Relaxed structures from a DFT study of these cases:
- an O vacancy with added 2 Cl near the interface of amorphous SiO2 on amorphous InGaZnO4 (model 2)
- an O vacancy near the interface of amorphous SiO2 on amorphous InGaZnO4 (model 2)

They can include metastable forms and reference structures, such as a clean host or a free molecule. Learned potentials proposed many of the starting structures, and made any amorphous part.

A periodic cell (Cl2Ga20In20O149Si35Zn20), relaxed in HSE06:
246
Lattice="11 0 0 0 11 0 0 0 26.7144" pbc="T T T"
In 10.985 9.02 0.038
In 8.382 5.765 0.096
O 3.481 9.052 0.064
Zn 9.01 1.135 0.201
O 6.964 1.442 0.171
Zn 10.709 3.495 0.601
O 7.197 3.95 0.585
O 6.661 6.888 0.711
Zn 5.879 0.13 0.941
O 6.795 9.454 0.889
O 9.737 10.525 0.963
Ga 2.53 10.499 1.077
Zn 2.677 7.558 1.206
O 9.741 7.803 1.271
Zn 2.336 2.527 1.716
O 3.967 6.242 1.701
O 9.514 2.381 1.75
O 1.452 9.147 1.796
O 4.224 10.98 1.772
O 1.002 4.042 2.004
O 1.636 0.817 2.14
O 9.081 5.318 2.061
In 8.492 9.204 2.226
Zn 10.722 6.551 2.319
Zn 10.559 0.706 2.407
In 7.902 3.407 2.58
In 5.734 6.63 2.581
O 1.499 6.813 2.928
O 3.503 3.3 2.972
In 2.844 5.228 3.157
O 6.616 1.976 3.348
O 7.477 7.611 3.42
Ga 4.567 10.214 3.443
O 8.935 10.76 3.516
O 6.769 5.054 3.625
Ga 1.659 8.566 3.623
O 3.552 8.706 3.692
O 6.364 10.148 3.745
In 0.078 3.575 3.787
Ga 8.51 5.968 3.795
Zn 4.817 2.344 3.973
O 0.149 1.604 4.181
Zn 1.922 0.797 4.257
Ga 7.368 0.625 4.391
O 9.162 4.054 4.351
O 4.439 6.212 4.426
O 10.083 6.717 4.385
O 3.883 0.569 4.488
O 0.941 9.976 4.614
O 1.561 4.622 5.015
Zn 10.098 0.079 5.113
Zn 6.912 8.651 5.095
Ga 5.757 5.114 5.301
O 4.61 3.601 5.545
Ga 3.725 7.655 5.463
O 1.815 7.756 5.533
O 8.635 1.333 5.584
O 5.031 8.951 5.935
Ga 2.794 3.566 6.028
In 0.286 6.317 6.041
O 6.659 6.731 6.104
O 8.329 9.542 6.1
O 6.199 0.898 6.199
O 2.312 1.782 6.162
In 9.008 3.237 6.345
O 7.064 4.232 6.391
Ga 1.116 9.486 6.463
In 4.36 10.967 6.483
O 0.006 10.98 6.895
O 9.53 5.354 7.022
O 3.982 6.646 7.094
Zn 7.908 0.379 7.246
Zn 6.167 2.647 7.155
Ga 0.871 1.534 7.339
O 10.871 3.064 7.278
Ga 7.737 5.82 7.303
O 2.717 9.843 7.271
Zn 5.572 7.722 7.487
O 10.916 8.346 7.483
Ga 9.105 8.848 7.568
O 2.845 4.021 7.784
O 8.088 2.243 8.065
O 1.088 6.073 8.063
Ga 2.924 5.806 8.307
O 8.251 7.44 8.393
O 4.419 0.573 8.537
Zn 10.823 4.591 8.51
Zn 3.384 2.424 8.789
O 8.459 10.142 8.774
O 5.44 3.03 8.87
O 1.633 1.514 9.006
O 6.993 5.451 9.013
O 5.477 8.836 8.963
Ga 0.647 7.792 9.242
In 3.546 9.682 9.18
O 2.553 7.732 9.602
Ga 8.593 2.627 9.779
Ga 5.572 4.587 9.803
Ga 8.615 6.161 9.842
O 9.369 4.361 9.956
O 3.832 5.435 9.952
Zn 9.916 10.598 10.026
O 10.418 6.734 10.11
O 10.016 1.534 10.22
In 7.138 8.953 10.169
O 0.491 9.482 10.172
In 5.345 1.232 10.321
Ga 0.741 2.119 10.477
O 3.818 2.634 10.753
O 1.136 3.937 10.752
O 7.31 1.93 10.922
O 3.489 10.589 11.045
Ga 3.43 7.128 11.197
O 7.882 7.157 11.246
Ga 2.924 4.162 11.336
O 6.145 10.473 11.302
Zn 10.884 5.255 11.467
O 8.775 9.777 11.511
O 5.896 4.704 11.605
O 5.163 7.73 11.598
In 1.55 10.201 11.873
O 1.174 1.254 11.996
O 2.682 5.821 12.294
In 7.683 0.467 12.381
O 2.681 8.461 12.428
In 9.459 8.097 12.548
In 4.58 9.543 12.546
Zn 5.354 3.253 12.746
In 6.44 6.4 12.713
O 10.757 6.561 12.825
O 3.338 3.499 13.087
O 5.881 1.496 13.224
Cl 9.328 3.884 13.239
Zn 1.354 7.367 13.43
O 0.206 9.192 13.473
In 1.988 2.002 13.779
O 7.963 7.352 13.942
O 1.979 10.915 14.059
O 4.877 6.874 14.185
O 8.299 10.87 14.183
In 3.371 5.289 14.321
O 5.156 10.299 14.329
Cl 6.356 4.428 14.514
Si 5.372 0.851 14.639
O 0.31 2.47 14.786
Si 0.808 10.057 14.757
O 3.955 1.621 15.064
Si 10.058 3.315 15.164
O 2.111 6.781 15.164
O 10.619 10.876 15.434
Si 9.06 10.475 15.525
O 2.655 3.846 15.566
Si 8.052 7.594 15.56
Si 5.084 7.322 15.742
O 6.359 1.283 15.831
O 8.746 2.585 15.761
O 8.988 8.874 15.787
O 1.408 9.129 15.931
O 10.422 4.579 16.111
O 6.546 7.845 16.092
O 3.972 8.416 16.114
Si 3.49 2.681 16.246
Si 2.425 7.94 16.269
O 8.649 6.385 16.427
Si 7.725 1.639 16.608
O 4.676 5.955 16.553
O 8.468 0.227 16.835
O 4.792 3.276 16.961
O 2.494 1.846 17.175
Si 9.669 5.452 17.254
Si 4.949 4.748 17.594
O 2.295 7.528 17.815
O 7.39 2.353 18.015
O 6.441 4.862 18.145
O 10.604 6.35 18.225
O 8.952 4.437 18.281
O 0.442 0.792 18.376
Si 1.753 1.75 18.582
Si 7.54 3.808 18.697
O 3.837 4.801 18.742
O 1.298 3.179 19.186
O 9.824 9.705 19.339
Si 2.501 7.895 19.37
Si 10.719 0.043 19.611
O 2.823 1.059 19.589
O 2.958 9.418 19.613
Si 10.834 6.561 19.826
O 3.624 6.997 20.089
O 1.099 7.529 20.068
Si 3.808 5.409 20.233
O 7.348 3.709 20.289
O 9.755 1.099 20.385
O 0.074 5.105 20.516
O 9.623 7.385 20.537
Si 2.524 10.727 20.453
Si 1.203 3.941 20.615
O 0.927 10.657 20.634
Si 9.235 8.948 20.683
O 5.208 5.188 20.942
O 2.6 4.667 20.995
O 7.643 9.03 21.013
Si 6.458 4.349 21.478
O 0.937 2.795 21.732
Si 9.31 0.566 21.853
O 9.776 9.965 21.888
O 3.225 10.87 21.879
O 7.697 0.512 21.982
O 5.84 3.114 22.31
O 7.316 5.383 22.329
O 5.568 9.875 22.29
Si 7.161 9.985 22.257
O 9.996 1.504 22.965
Si 4.344 10.64 23
Si 0.434 2.236 23.156
O 9.618 4.978 23.41
O 8.773 7.373 23.373
Si 8.25 5.842 23.549
O 4.918 1.015 23.621
Si 5.304 2.572 23.703
O 7.759 9.677 23.738
O 1.353 1.193 24.01
O 3.939 3.323 24.211
O 0.473 3.463 24.189
O 3.726 9.778 24.205
O 0.944 5.975 24.281
Si 8.825 8.633 24.384
Si 10.778 4.87 24.496
O 6.459 2.856 24.808
O 3.249 7.254 24.809
O 10.258 9.148 24.834
O 7.559 5.605 24.955
Si 3.962 8.628 25.304
Si 2.054 6.332 25.396
O 5.561 8.386 25.421
Si 1.179 1.249 25.634
Si 3.441 3.487 25.733
O 8.132 8.141 25.792
O 2.727 4.916 25.94
O 10.227 4.889 26.038
O 10.767 1.823 26.166
O 2.36 2.325 26.246
O 1.498 10.794 26.249
Si 6.344 2.904 26.421
Si 6.703 8.235 26.526
O 1.308 7.135 26.578
O 4.73 3.145 26.699

A periodic cell (Cl2Ga20In20O149Si35Zn20), relaxed in HSE06:
246
Lattice="11 0 0 0 11 0 0 0 26.7144" pbc="T T T"
O 4.738 3.142 -0.001
In 10.996 9.016 0.046
In 8.399 5.761 0.108
O 3.497 9.053 0.069
Zn 9.02 1.135 0.211
O 6.974 1.441 0.194
Zn 10.723 3.492 0.606
O 7.206 3.95 0.597
O 6.679 6.886 0.717
Zn 5.884 0.124 0.948
O 6.801 9.451 0.9
O 9.747 10.524 0.972
Ga 2.539 10.499 1.081
Zn 2.69 7.559 1.206
O 9.75 7.802 1.281
Zn 2.344 2.525 1.725
O 3.973 6.239 1.699
O 9.525 2.385 1.762
O 1.463 9.145 1.795
O 4.229 10.986 1.78
O 1.01 4.042 2.015
O 1.64 0.815 2.148
O 9.09 5.317 2.076
In 8.501 9.207 2.231
Zn 10.727 6.549 2.331
Zn 10.568 0.708 2.414
In 7.91 3.411 2.591
In 5.74 6.626 2.58
O 1.504 6.813 2.935
O 3.506 3.3 2.985
In 2.846 5.227 3.156
O 6.62 1.986 3.363
O 7.481 7.618 3.421
Ga 4.567 10.226 3.454
O 8.933 10.773 3.518
O 6.774 5.056 3.636
Ga 1.662 8.567 3.621
O 3.556 8.713 3.693
In 0.073 3.576 3.793
Ga 8.51 5.974 3.806
O 6.364 10.163 3.759
Zn 4.823 2.352 3.991
O 0.148 1.605 4.194
Zn 1.921 0.798 4.26
Ga 7.373 0.635 4.399
O 9.162 4.056 4.371
O 4.444 6.216 4.417
O 10.082 6.722 4.398
O 3.881 0.579 4.497
O 0.941 9.977 4.607
O 1.553 4.623 5.028
Zn 10.087 0.079 5.118
Zn 6.908 8.658 5.093
Ga 5.752 5.116 5.309
Ga 3.732 7.664 5.45
O 1.82 7.76 5.535
O 8.628 1.339 5.608
O 4.602 3.609 5.556
O 5.029 8.966 5.939
Ga 2.787 3.565 6.03
In 0.284 6.319 6.053
O 6.663 6.736 6.094
O 8.326 9.556 6.087
O 6.185 0.927 6.233
O 2.302 1.782 6.176
In 9 3.244 6.369
O 7.049 4.23 6.415
Ga 1.118 9.482 6.45
In 4.353 10.991 6.498
O 10.991 10.963 6.893
O 9.538 5.349 7.048
O 3.997 6.639 7.064
Zn 6.158 2.659 7.237
Zn 7.883 0.389 7.257
Ga 0.854 1.516 7.342
O 10.859 3.05 7.309
Ga 7.743 5.831 7.292
O 2.71 9.868 7.265
Zn 5.568 7.733 7.482
O 10.912 8.337 7.461
Ga 9.107 8.863 7.551
O 2.859 4.018 7.789
O 8.063 2.253 8.106
O 1.11 6.077 8.07
Ga 2.952 5.81 8.292
O 8.24 7.463 8.373
Zn 10.876 4.57 8.547
O 4.407 0.614 8.563
Zn 3.336 2.42 8.794
O 8.443 10.151 8.763
O 1.605 1.455 9.013
O 5.471 3.023 8.989
O 7.002 5.467 8.999
O 5.451 8.843 8.965
Ga 0.655 7.79 9.218
In 3.532 9.726 9.179
O 2.558 7.78 9.581
Ga 8.588 2.665 9.801
Ga 5.577 4.642 9.822
Ga 8.608 6.194 9.822
O 3.896 5.517 9.91
O 9.354 4.391 9.99
Zn 9.909 10.604 9.998
O 10.408 6.762 10.095
O 0.469 9.477 10.146
O 9.982 1.533 10.193
In 7.116 8.977 10.151
In 5.243 1.3 10.429
Ga 0.719 2.088 10.477
O 1.082 3.932 10.63
O 3.674 2.638 10.748
O 7.353 2.085 11.099
Ga 3.472 7.131 11.139
O 3.466 10.636 11.056
O 7.875 7.192 11.226
O 6.136 10.547 11.267
Ga 2.826 4.111 11.406
Zn 10.848 5.229 11.415
O 8.772 9.775 11.495
O 5.982 4.765 11.611
O 5.179 7.796 11.62
In 1.516 10.164 11.85
O 1.03 1.183 12.009
O 2.716 5.832 12.22
In 7.698 0.387 12.405
O 2.676 8.452 12.389
In 9.469 8.067 12.514
In 4.535 9.585 12.549
Zn 6.594 3.273 12.621
In 6.438 6.47 12.731
O 10.736 6.495 12.799
O 5.987 1.564 13.237
O 2.827 3.516 13.151
Cl 9.584 3.587 13.231
Zn 1.353 7.315 13.358
O 0.189 9.123 13.458
In 1.855 1.882 13.817
O 8.001 7.376 13.935
O 1.97 10.823 14.049
O 4.858 6.712 14.191
O 8.275 10.784 14.212
In 3.264 5.219 14.284
O 5.138 10.388 14.285
Cl 6.728 4.503 14.52
Si 5.388 0.933 14.62
Si 0.786 9.979 14.751
O 3.971 1.702 15.02
O 0.412 2.38 15.126
O 2.061 6.751 15.118
Si 10.124 3.235 15.296
O 10.606 10.827 15.403
Si 8.053 7.577 15.563
Si 9.052 10.425 15.554
Si 5.079 7.248 15.724
O 6.378 1.279 15.842
O 8.768 2.546 15.822
O 2.764 3.975 15.777
O 9.002 8.834 15.85
O 1.381 9.078 15.94
O 6.526 7.853 16.01
O 3.954 8.355 16.021
O 10.405 4.6 16.108
Si 2.412 7.887 16.232
Si 3.559 2.706 16.27
O 8.605 6.368 16.461
O 4.758 5.94 16.621
Si 7.729 1.605 16.655
O 8.469 0.188 16.86
O 4.917 3.231 16.957
O 2.597 1.818 17.191
Si 9.653 5.45 17.27
Si 5.007 4.699 17.614
O 2.327 7.484 17.784
O 7.42 2.309 18.071
O 6.486 4.83 18.204
O 10.593 6.356 18.226
O 8.987 4.397 18.294
O 0.501 0.763 18.363
Si 1.814 1.723 18.575
Si 7.581 3.771 18.741
O 3.88 4.708 18.752
O 1.339 3.145 19.184
Si 2.541 7.856 19.338
O 9.856 9.689 19.335
Si 10.766 0.02 19.597
O 2.866 1.026 19.598
O 2.998 9.38 19.59
Si 10.863 6.545 19.824
O 3.668 6.952 20.039
O 1.143 7.497 20.046
Si 3.843 5.366 20.22
O 7.407 3.685 20.336
O 9.81 1.085 20.372
Si 2.563 10.684 20.441
O 0.102 5.081 20.496
Si 1.234 3.919 20.606
O 9.67 7.375 20.557
O 0.966 10.613 20.62
Si 9.273 8.938 20.684
O 5.237 5.162 20.946
O 2.624 4.653 20.994
O 7.68 9.015 21.015
Si 6.487 4.335 21.497
O 0.966 2.785 21.735
Si 9.346 0.559 21.836
O 9.81 9.96 21.886
O 3.253 10.822 21.874
O 7.731 0.505 21.957
O 5.865 3.103 22.33
O 7.324 5.388 22.349
O 5.604 9.866 22.293
Si 7.197 9.981 22.251
O 10.018 1.5 22.955
Si 4.371 10.621 22.998
Si 0.454 2.232 23.155
O 9.63 4.977 23.419
O 8.788 7.375 23.386
O 4.93 1.003 23.619
Si 8.265 5.845 23.562
Si 5.317 2.559 23.715
O 7.792 9.688 23.736
O 1.368 1.189 24.017
O 3.952 3.309 24.223
O 0.485 3.458 24.191
O 3.751 9.767 24.207
O 0.958 5.97 24.286
Si 8.845 8.638 24.391
Si 10.792 4.864 24.501
O 6.468 2.842 24.825
O 3.264 7.247 24.819
O 10.28 9.147 24.841
O 7.575 5.608 24.97
Si 3.978 8.621 25.311
Si 2.067 6.326 25.403
O 5.577 8.377 25.429
Si 1.189 1.247 25.639
Si 3.452 3.482 25.743
O 8.149 8.155 25.8
O 2.738 4.91 25.947
O 10.242 4.884 26.045
O 10.777 1.82 26.173
O 2.368 2.322 26.257
O 1.508 10.792 26.255
Si 6.353 2.9 26.438
Si 6.72 8.233 26.532
O 1.318 7.13 26.584

A periodic cell (Cl2Ga20In20O149Si35Zn20, charge +1, net moment 1 μB), relaxed in HSE06:
246
Lattice="11 0 0 0 11 0 0 0 26.7144" pbc="T T T"
In 10.975 9.021 0.027
O 3.473 9.062 0.05
In 8.377 5.775 0.092
Zn 9.005 1.146 0.205
O 6.96 1.455 0.185
Zn 10.711 3.504 0.594
O 7.189 3.959 0.591
O 6.647 6.888 0.709
Zn 5.857 0.123 0.891
O 6.775 9.451 0.889
O 9.727 10.53 0.967
Ga 2.521 10.5 1.066
Zn 2.676 7.566 1.189
O 9.731 7.807 1.268
Zn 2.339 2.524 1.711
O 3.948 6.243 1.708
O 9.527 2.396 1.778
O 1.454 9.146 1.794
O 4.216 10.99 1.761
O 1.005 4.046 2.008
O 1.627 0.816 2.144
O 9.07 5.324 2.072
In 8.479 9.209 2.211
Zn 10.709 6.561 2.32
Zn 10.56 0.701 2.403
In 7.892 3.419 2.575
In 5.722 6.624 2.575
O 1.479 6.814 2.947
O 3.47 3.287 3.018
In 2.812 5.221 3.141
O 6.616 1.993 3.37
O 7.46 7.617 3.416
Ga 4.559 10.219 3.423
O 8.928 10.758 3.519
O 6.756 5.058 3.641
Ga 1.66 8.569 3.614
O 3.554 8.705 3.694
In 0.041 3.558 3.761
Ga 8.495 5.978 3.799
O 6.35 10.158 3.766
Zn 4.813 2.34 3.98
Zn 1.915 0.789 4.239
O 0.146 1.598 4.207
Ga 7.376 0.626 4.374
O 9.143 4.055 4.371
O 4.419 6.193 4.436
O 10.062 6.729 4.401
O 3.867 0.565 4.483
O 0.941 9.969 4.617
O 1.53 4.609 5.026
Zn 10.088 0.073 5.113
Zn 6.908 8.652 5.086
Ga 5.743 5.114 5.309
Ga 3.72 7.641 5.458
O 8.614 1.323 5.607
O 4.612 3.58 5.582
O 1.817 7.753 5.55
O 5.019 8.939 5.939
Ga 2.777 3.561 6.011
In 0.287 6.303 6.024
O 6.658 6.739 6.11
O 8.308 9.54 6.114
O 6.165 0.906 6.234
O 2.312 1.775 6.205
In 8.968 3.236 6.355
O 7.026 4.237 6.436
Ga 1.115 9.472 6.459
In 4.349 10.94 6.461
O 10.988 10.958 6.897
O 9.515 5.357 7.041
O 3.995 6.638 7.11
Zn 7.872 0.371 7.25
Zn 6.103 2.651 7.162
Ga 0.83 1.522 7.328
O 10.812 3.037 7.323
Ga 7.731 5.837 7.307
O 2.707 9.853 7.284
Zn 5.571 7.741 7.487
O 10.918 8.34 7.496
Ga 9.115 8.858 7.568
O 2.859 3.997 7.782
O 7.997 2.255 8.094
O 1.095 6.059 8.053
Ga 2.924 5.784 8.292
O 8.249 7.462 8.426
O 4.416 0.585 8.533
Zn 10.805 4.602 8.508
Zn 3.34 2.323 8.666
O 8.479 10.156 8.78
O 1.597 1.504 9.006
O 5.394 3.052 8.973
O 6.999 5.462 9.023
O 5.493 8.871 8.96
Ga 0.657 7.788 9.24
In 3.536 9.656 9.178
O 2.564 7.718 9.61
Ga 8.566 2.616 9.793
Ga 5.592 4.654 9.848
Ga 8.634 6.155 9.852
O 9.359 4.346 9.977
O 3.822 5.422 9.969
Zn 9.955 10.588 10.02
O 10.44 6.707 10.096
In 7.19 8.915 10.144
O 0.55 9.494 10.166
In 5.374 1.057 10.337
O 9.993 1.533 10.261
Ga 0.711 2.137 10.469
O 3.968 2.685 10.613
O 1.151 3.949 10.744
O 7.282 1.883 10.928
O 3.579 10.609 11.042
Ga 3.433 7.144 11.211
Ga 2.918 4.229 11.304
O 7.916 7.153 11.262
O 6.215 10.381 11.344
Zn 10.867 5.248 11.484
O 8.838 9.768 11.506
O 5.946 4.717 11.632
O 5.177 7.697 11.578
O 1.282 1.289 11.947
In 1.594 10.228 11.88
O 2.719 5.832 12.333
In 7.736 0.43 12.392
O 2.708 8.484 12.426
In 9.493 8.111 12.582
In 4.627 9.496 12.572
Zn 5.466 3.219 12.733
In 6.479 6.423 12.731
O 10.802 6.578 12.82
O 3.418 3.421 12.923
O 5.9 1.444 13.214
Cl 9.232 4.001 13.257
Zn 1.388 7.373 13.466
O 0.239 9.203 13.469
In 1.995 2.046 13.778
O 7.989 7.364 13.961
O 1.983 10.949 14.045
O 4.929 6.935 14.183
O 8.339 10.834 14.193
In 3.473 5.282 14.302
O 5.192 10.259 14.346
Cl 6.256 4.416 14.544
Si 5.393 0.815 14.643
O 0.229 2.48 14.644
Si 0.835 10.068 14.757
O 3.975 1.574 15.062
Si 10.026 3.334 15.139
O 2.186 6.763 15.163
O 2.652 3.748 15.374
Si 9.096 10.467 15.549
O 10.652 10.875 15.455
Si 8.084 7.592 15.586
O 8.722 2.595 15.74
O 6.373 1.27 15.829
Si 5.115 7.347 15.758
O 9.027 8.867 15.816
O 1.45 9.115 15.899
O 10.444 4.548 16.127
O 6.581 7.84 16.129
O 4.004 8.432 16.143
Si 3.478 2.653 16.205
Si 2.461 7.933 16.276
O 8.678 6.358 16.412
O 4.676 5.956 16.524
Si 7.732 1.637 16.612
O 8.493 0.236 16.84
O 4.735 3.304 16.936
O 2.432 1.892 17.133
Si 9.686 5.433 17.265
Si 4.936 4.762 17.592
O 2.304 7.525 17.817
O 7.383 2.351 18.011
O 6.433 4.849 18.125
O 10.614 6.338 18.229
O 8.947 4.428 18.282
O 0.42 0.811 18.364
Si 1.731 1.767 18.566
Si 7.534 3.804 18.699
O 3.823 4.835 18.732
O 1.29 3.193 19.185
O 9.822 9.715 19.334
Si 2.5 7.905 19.376
O 2.823 1.065 19.538
Si 10.709 0.058 19.607
O 2.955 9.43 19.602
Si 10.833 6.567 19.833
O 3.62 7.012 20.103
O 1.095 7.541 20.065
Si 3.803 5.424 20.236
O 7.337 3.708 20.288
O 9.745 1.111 20.384
Si 2.525 10.748 20.431
O 0.072 5.114 20.528
O 9.618 7.393 20.529
Si 1.199 3.949 20.62
O 0.929 10.685 20.621
Si 9.232 8.958 20.677
O 5.207 5.189 20.927
O 2.599 4.671 20.993
O 7.64 9.038 21.006
Si 6.449 4.349 21.478
O 0.938 2.801 21.736
Si 9.305 0.573 21.852
O 9.775 9.973 21.883
O 3.231 10.907 21.855
O 7.692 0.518 21.984
Si 7.153 9.99 22.25
O 5.827 3.118 22.313
O 7.306 5.385 22.329
O 5.56 9.883 22.278
O 9.992 1.509 22.965
Si 4.337 10.65 22.984
Si 0.429 2.241 23.157
O 9.603 4.971 23.415
O 8.767 7.37 23.375
Si 8.238 5.842 23.549
O 4.912 1.015 23.628
Si 5.294 2.573 23.705
O 7.747 9.675 23.732
O 1.347 1.199 24.016
O 3.929 3.322 24.217
O 0.465 3.464 24.197
O 3.71 9.778 24.181
O 0.93 5.979 24.281
Si 8.812 8.635 24.38
Si 10.766 4.871 24.496
O 6.447 2.861 24.814
O 3.237 7.256 24.806
O 10.243 9.156 24.833
O 7.545 5.608 24.957
Si 3.949 8.634 25.286
Si 2.042 6.334 25.392
O 5.548 8.391 25.414
Si 1.168 1.256 25.636
Si 3.432 3.493 25.736
O 8.121 8.145 25.793
O 2.714 4.92 25.944
O 10.219 4.896 26.043
O 10.758 1.83 26.178
O 2.351 2.328 26.258
O 1.479 10.799 26.253
Si 6.334 2.914 26.425
Si 6.688 8.233 26.518
O 1.298 7.139 26.579
O 4.719 3.154 26.709
